Relaxed structures from a DFT study of GeH4 adsorbed on α-cristobalite SiO2(101) with 4.9 Si-CH3 per nm²

They can include metastable forms and reference structures, such as a clean host or a free molecule. Learned potentials proposed many of the starting structures, and made any amorphous part.

A slab (C8GeH36O56Si32), relaxed in r2SCAN+rVV10 with the first 40 atoms held:
133
Lattice="12.8567 0 0 -2.0524 12.6918 0 0 0 26" pbc="T T F"
H 7.08 2.814 5
H 3.353 5.987 5
H -0.375 9.16 5
H 8.755 12.333 5
H 1.73 0.184 5.474
H 10.859 3.357 5.474
H 7.132 6.53 5.474
H 3.405 9.703 5.474
O 5.86 1.102 6.332
O 2.133 4.275 6.332
O 11.262 7.448 6.332
O 7.535 10.621 6.332
Si 6.589 2.542 6.355
Si 2.862 5.715 6.355
Si -0.866 8.888 6.355
Si 8.264 12.061 6.355
Si 2.254 0.294 6.843
O 9.267 0.518 6.773
Si 11.383 3.467 6.843
O 5.539 3.691 6.773
Si 7.656 6.64 6.843
O 1.812 6.864 6.773
Si 3.929 9.813 6.843
O 10.941 10.037 6.773
O 0 2.816 6.898
O 9.129 5.989 6.898
O 5.402 9.162 6.898
O 1.675 12.335 6.898
Si 5.232 0.017 7.345
O 2.383 1.84 7.29
Si 1.505 3.19 7.345
O 11.512 5.013 7.29
Si 10.634 6.363 7.345
O 7.785 8.186 7.29
Si 6.907 9.536 7.345
O 4.058 11.358 7.29
O 7.806 2.577 7.414
O 4.078 5.75 7.414
O 0.351 8.923 7.414
O 9.48 12.096 7.414
Si 9.104 1.72 7.843
Si 5.375 4.893 7.841
Si 1.648 8.066 7.841
Si 10.777 11.239 7.84
O 10.408 2.673 7.865
O 6.68 5.846 7.865
O 2.954 9.018 7.865
O -0.774 12.191 7.865
O 5.273 0.633 8.841
O 1.552 3.811 8.839
O 10.672 6.978 8.843
O 6.951 10.152 8.841
O 8.901 1.125 9.327
O 5.163 4.293 9.32
O 1.436 7.468 9.322
O 10.563 10.638 9.319
Si 4.737 0.361 10.338
O 0.255 2.11 10.341
Si 1.012 3.535 10.334
Si 10.142 6.707 10.342
Si 6.415 9.879 10.338
O 9.391 5.279 10.369
O 5.663 8.452 10.361
O 1.932 11.626 10.362
O 11.005 0.595 10.849
Si 9.54 1.273 10.802
O 3.704 1.525 10.764
O 7.274 3.762 10.826
Si 5.811 4.444 10.79
O -0.02 4.7 10.763
O 3.549 6.937 10.824
Si 2.086 7.618 10.792
O 9.111 7.872 10.773
O -0.18 10.106 10.819
Si -1.642 10.792 10.787
O 5.377 11.041 10.76
O 9.687 2.822 11.246
O 5.967 5.996 11.223
O 2.238 9.17 11.227
O -1.481 12.345 11.211
Si 12.505 0.986 11.341
Si 5.039 7.325 11.347
Si 1.307 10.498 11.346
O 5.95 0.393 11.41
O 2.219 3.559 11.414
Si 8.761 4.155 11.355
O 11.357 6.74 11.412
O 7.625 9.913 11.414
O 8.565 0.513 11.84
O 4.837 3.698 11.837
O 1.116 6.868 11.841
O 10.243 10.05 11.838
Si 5.212 12.236 11.849
Si 3.542 2.721 11.853
Si -0.182 5.895 11.852
Si 8.947 9.073 11.856
C 12.481 1.576 13.091
C 8.671 4.741 13.102
C 4.964 7.896 13.1
C 1.22 11.073 13.097
H 7.861 5.466 13.2
H 4.125 8.583 13.227
H 0.38 11.76 13.214
H 0.502 2.174 13.339
H 11.599 2.196 13.261
H 9.591 5.22 13.436
H 5.87 8.415 13.414
H 2.123 11.595 13.417
C 3.378 2.084 13.573
C -0.357 5.256 13.571
C 8.78 8.446 13.579
H 4.212 10.861 13.636
C 5.02 11.59 13.563
H 2.579 1.35 13.672
H 11.706 4.514 13.657
H 7.978 7.716 13.682
H 12.441 0.729 13.779
H 8.457 3.906 13.773
H 4.806 7.047 13.769
H 1.058 10.226 13.768
H 4.313 1.608 13.877
H 0.577 4.787 13.886
H 9.712 7.966 13.886
H 5.941 11.099 13.883
H 3.179 2.902 14.269
H -0.573 6.071 14.265
H 8.586 9.27 14.27
H 4.808 12.402 14.262
H 9.184 1.583 14.56
H 8.294 12.095 14.772
Ge 9.805 0.6 15.539
H 10.942 1.276 16.291
H 8.751 0.131 16.531

A slab (C8GeH36O56Si32), relaxed in r2SCAN+rVV10 with the first 40 atoms held:
133
Lattice="12.8567 0 0 -2.0524 12.6918 0 0 0 26" pbc="T T F"
H 7.08 2.814 5
H 3.353 5.987 5
H -0.375 9.16 5
H 8.755 12.333 5
H 1.73 0.184 5.474
H 10.859 3.357 5.474
H 7.132 6.53 5.474
H 3.405 9.703 5.474
O 5.86 1.102 6.332
O 2.133 4.275 6.332
O 11.262 7.448 6.332
O 7.535 10.621 6.332
Si 6.589 2.542 6.355
Si 2.862 5.715 6.355
Si -0.866 8.888 6.355
Si 8.264 12.061 6.355
Si 2.254 0.294 6.843
O 9.267 0.518 6.773
Si 11.383 3.467 6.843
O 5.539 3.691 6.773
Si 7.656 6.64 6.843
O 1.812 6.864 6.773
Si 3.929 9.813 6.843
O 10.941 10.037 6.773
O 0 2.816 6.898
O 9.129 5.989 6.898
O 5.402 9.162 6.898
O 1.675 12.335 6.898
Si 5.232 0.017 7.345
O 2.383 1.84 7.29
Si 1.505 3.19 7.345
O 11.512 5.013 7.29
Si 10.634 6.363 7.345
O 7.785 8.186 7.29
Si 6.907 9.536 7.345
O 4.058 11.358 7.29
O 7.806 2.577 7.414
O 4.078 5.75 7.414
O 0.351 8.923 7.414
O 9.48 12.096 7.414
Si 9.104 1.719 7.843
Si 5.375 4.893 7.841
Si 1.648 8.066 7.841
Si 10.777 11.239 7.841
O 10.408 2.674 7.865
O 6.68 5.846 7.865
O 2.954 9.018 7.865
O -0.774 12.191 7.865
O 5.271 0.633 8.841
O 1.55 3.817 8.837
O 10.674 6.975 8.842
O 6.953 10.149 8.842
O 8.905 1.121 9.327
O 5.162 4.294 9.32
O 1.435 7.471 9.323
O 10.56 10.643 9.321
Si 4.731 0.367 10.338
O 0.244 2.116 10.327
Si 1.004 3.541 10.329
Si 10.135 6.717 10.341
Si 6.411 9.888 10.339
O 9.371 5.296 10.379
O 5.653 8.464 10.372
O 1.926 11.632 10.367
O 5.381 11.062 10.745
Si 9.538 1.28 10.804
O 3.699 1.534 10.759
O 7.267 3.764 10.833
Si 5.806 4.449 10.792
O -0.028 4.705 10.76
O 3.543 6.944 10.831
Si 2.08 7.624 10.795
O 9.112 7.895 10.753
O -0.188 10.112 10.824
Si -1.648 10.801 10.79
O 11.002 0.601 10.868
O 9.689 2.834 11.23
O 5.963 6.002 11.22
O 2.23 9.176 11.231
O -1.485 12.355 11.212
Si 12.506 0.999 11.343
O 5.944 0.403 11.411
O 2.208 3.563 11.412
Si 8.755 4.16 11.358
O 11.347 6.746 11.414
Si 5.034 7.331 11.352
O 7.617 9.921 11.421
Si 1.3 10.505 11.35
O 8.557 0.533 11.846
O 4.827 3.707 11.838
O 1.107 6.873 11.84
O 10.234 10.064 11.844
Si 5.209 12.247 11.844
Si 3.533 2.727 11.85
Si -0.191 5.9 11.851
Si 8.942 9.081 11.853
C 12.517 1.61 13.087
C 8.674 4.715 13.116
C 4.96 7.889 13.108
C 1.208 11.08 13.102
H 7.836 5.402 13.247
H 4.15 8.61 13.232
H 0.363 11.761 13.216
H 11.572 2.107 13.321
H 0.463 2.328 13.262
H 9.581 5.227 13.44
H 5.884 8.365 13.44
H 2.106 11.609 13.423
C 5.02 11.573 13.546
C 3.364 2.089 13.569
C -0.368 5.263 13.57
H 7.998 7.658 13.634
C 8.778 8.415 13.561
H 4.165 10.903 13.626
H 2.552 1.369 13.668
H 11.711 4.505 13.653
H 12.648 0.783 13.787
H 8.511 3.858 13.774
H 4.757 7.04 13.766
H 1.05 10.233 13.773
H 5.911 11.003 13.817
H 4.291 1.597 13.871
H 0.574 4.817 13.897
H 9.721 7.954 13.865
H 8.513 11.798 13.909
H 3.179 2.91 14.266
H -0.607 6.078 14.257
H 8.55 9.211 14.272
H 4.896 12.376 14.277
H 9.528 0.995 15.145
Ge 8.217 12.367 15.287
H 9.522 12.597 16.037
H 7.361 11.385 16.074

A slab (C8GeH36O56Si32), relaxed in r2SCAN+rVV10 with the first 40 atoms held:
133
Lattice="12.8567 0 0 -2.0524 12.6918 0 0 0 26" pbc="T T F"
H 7.08 2.814 5
H 3.353 5.987 5
H -0.375 9.16 5
H 8.755 12.333 5
H 1.73 0.184 5.474
H 10.859 3.357 5.474
H 7.132 6.53 5.474
H 3.405 9.703 5.474
O 5.86 1.102 6.332
O 2.133 4.275 6.332
O 11.262 7.448 6.332
O 7.535 10.621 6.332
Si 6.589 2.542 6.355
Si 2.862 5.715 6.355
Si -0.866 8.888 6.355
Si 8.264 12.061 6.355
Si 2.254 0.294 6.843
O 9.267 0.518 6.773
Si 11.383 3.467 6.843
O 5.539 3.691 6.773
Si 7.656 6.64 6.843
O 1.812 6.864 6.773
Si 3.929 9.813 6.843
O 10.941 10.037 6.773
O 0 2.816 6.898
O 9.129 5.989 6.898
O 5.402 9.162 6.898
O 1.675 12.335 6.898
Si 5.232 0.017 7.345
O 2.383 1.84 7.29
Si 1.505 3.19 7.345
O 11.512 5.013 7.29
Si 10.634 6.363 7.345
O 7.785 8.186 7.29
Si 6.907 9.536 7.345
O 4.058 11.358 7.29
O 7.806 2.577 7.414
O 4.078 5.75 7.414
O 0.351 8.923 7.414
O 9.48 12.096 7.414
Si 9.104 1.72 7.841
Si 5.375 4.893 7.841
Si 1.648 8.065 7.841
Si 10.778 11.239 7.841
O 10.409 2.673 7.865
O 6.681 5.845 7.865
O 2.953 9.018 7.865
O -0.774 12.191 7.865
O 5.277 0.633 8.841
O 1.551 3.809 8.84
O 10.674 6.98 8.842
O 6.948 10.155 8.841
O 8.897 1.126 9.324
O 5.16 4.294 9.321
O 1.434 7.464 9.32
O 10.566 10.637 9.32
Si 4.746 0.35 10.339
O 0.278 2.094 10.347
Si 1.023 3.525 10.338
Si 10.152 6.696 10.342
O 5.681 8.434 10.348
Si 6.422 9.867 10.339
O 9.414 5.261 10.36
O 1.946 11.613 10.353
O 11.013 0.592 10.825
Si 9.546 1.265 10.795
O 3.71 1.508 10.774
O 7.283 3.761 10.806
Si 5.817 4.437 10.788
O -0.015 4.68 10.777
O 3.556 6.93 10.809
Si 2.091 7.608 10.787
O 9.111 7.848 10.785
O -0.172 10.102 10.815
Si -1.636 10.781 10.788
O 5.377 11.015 10.783
O 5.967 5.986 11.233
O 2.243 9.159 11.227
O -1.483 12.332 11.227
Si 12.507 0.976 11.34
O 9.688 2.812 11.253
Si 8.767 4.149 11.346
Si 5.043 7.319 11.338
Si 1.317 10.49 11.341
O 5.96 0.38 11.41
O 2.237 3.555 11.411
O 11.371 6.734 11.407
O 7.637 9.901 11.408
O 8.579 0.496 11.83
O 4.855 3.678 11.837
O 1.13 6.851 11.838
O 10.255 10.026 11.835
Si 3.553 2.71 11.856
Si -0.174 5.885 11.856
Si 8.953 9.058 11.859
Si 5.222 12.225 11.857
C 12.445 1.571 13.085
C 8.654 4.755 13.084
H 7.905 5.548 13.137
C 4.953 7.917 13.081
C 1.239 11.073 13.09
H 11.641 2.301 13.188
H 4.134 8.633 13.176
H 0.406 11.768 13.207
H 0.516 2.052 13.398
H 5.868 8.415 13.405
H 2.149 11.588 13.403
H 9.596 5.155 13.461
C 3.388 2.085 13.58
C -0.351 5.262 13.58
C 8.783 8.452 13.589
C 5.054 11.621 13.589
H 2.601 1.338 13.681
H 8.333 3.949 13.747
H 11.704 4.531 13.678
H 7.959 7.751 13.712
H 4.26 10.883 13.704
H 12.24 0.743 13.766
H 4.754 7.087 13.763
H 1.072 10.232 13.766
H 4.328 1.626 13.892
H 0.578 4.784 13.897
H 9.703 7.947 13.893
H 5.991 11.159 13.91
H 9.239 1.46 14.252
H 3.172 2.905 14.268
H -0.554 6.086 14.268
H 8.622 9.291 14.27
H 4.844 12.455 14.263
Ge 9.634 1.752 15.689
H 10.509 2.995 15.735
H 10.404 0.57 16.259
H 8.383 1.988 16.526
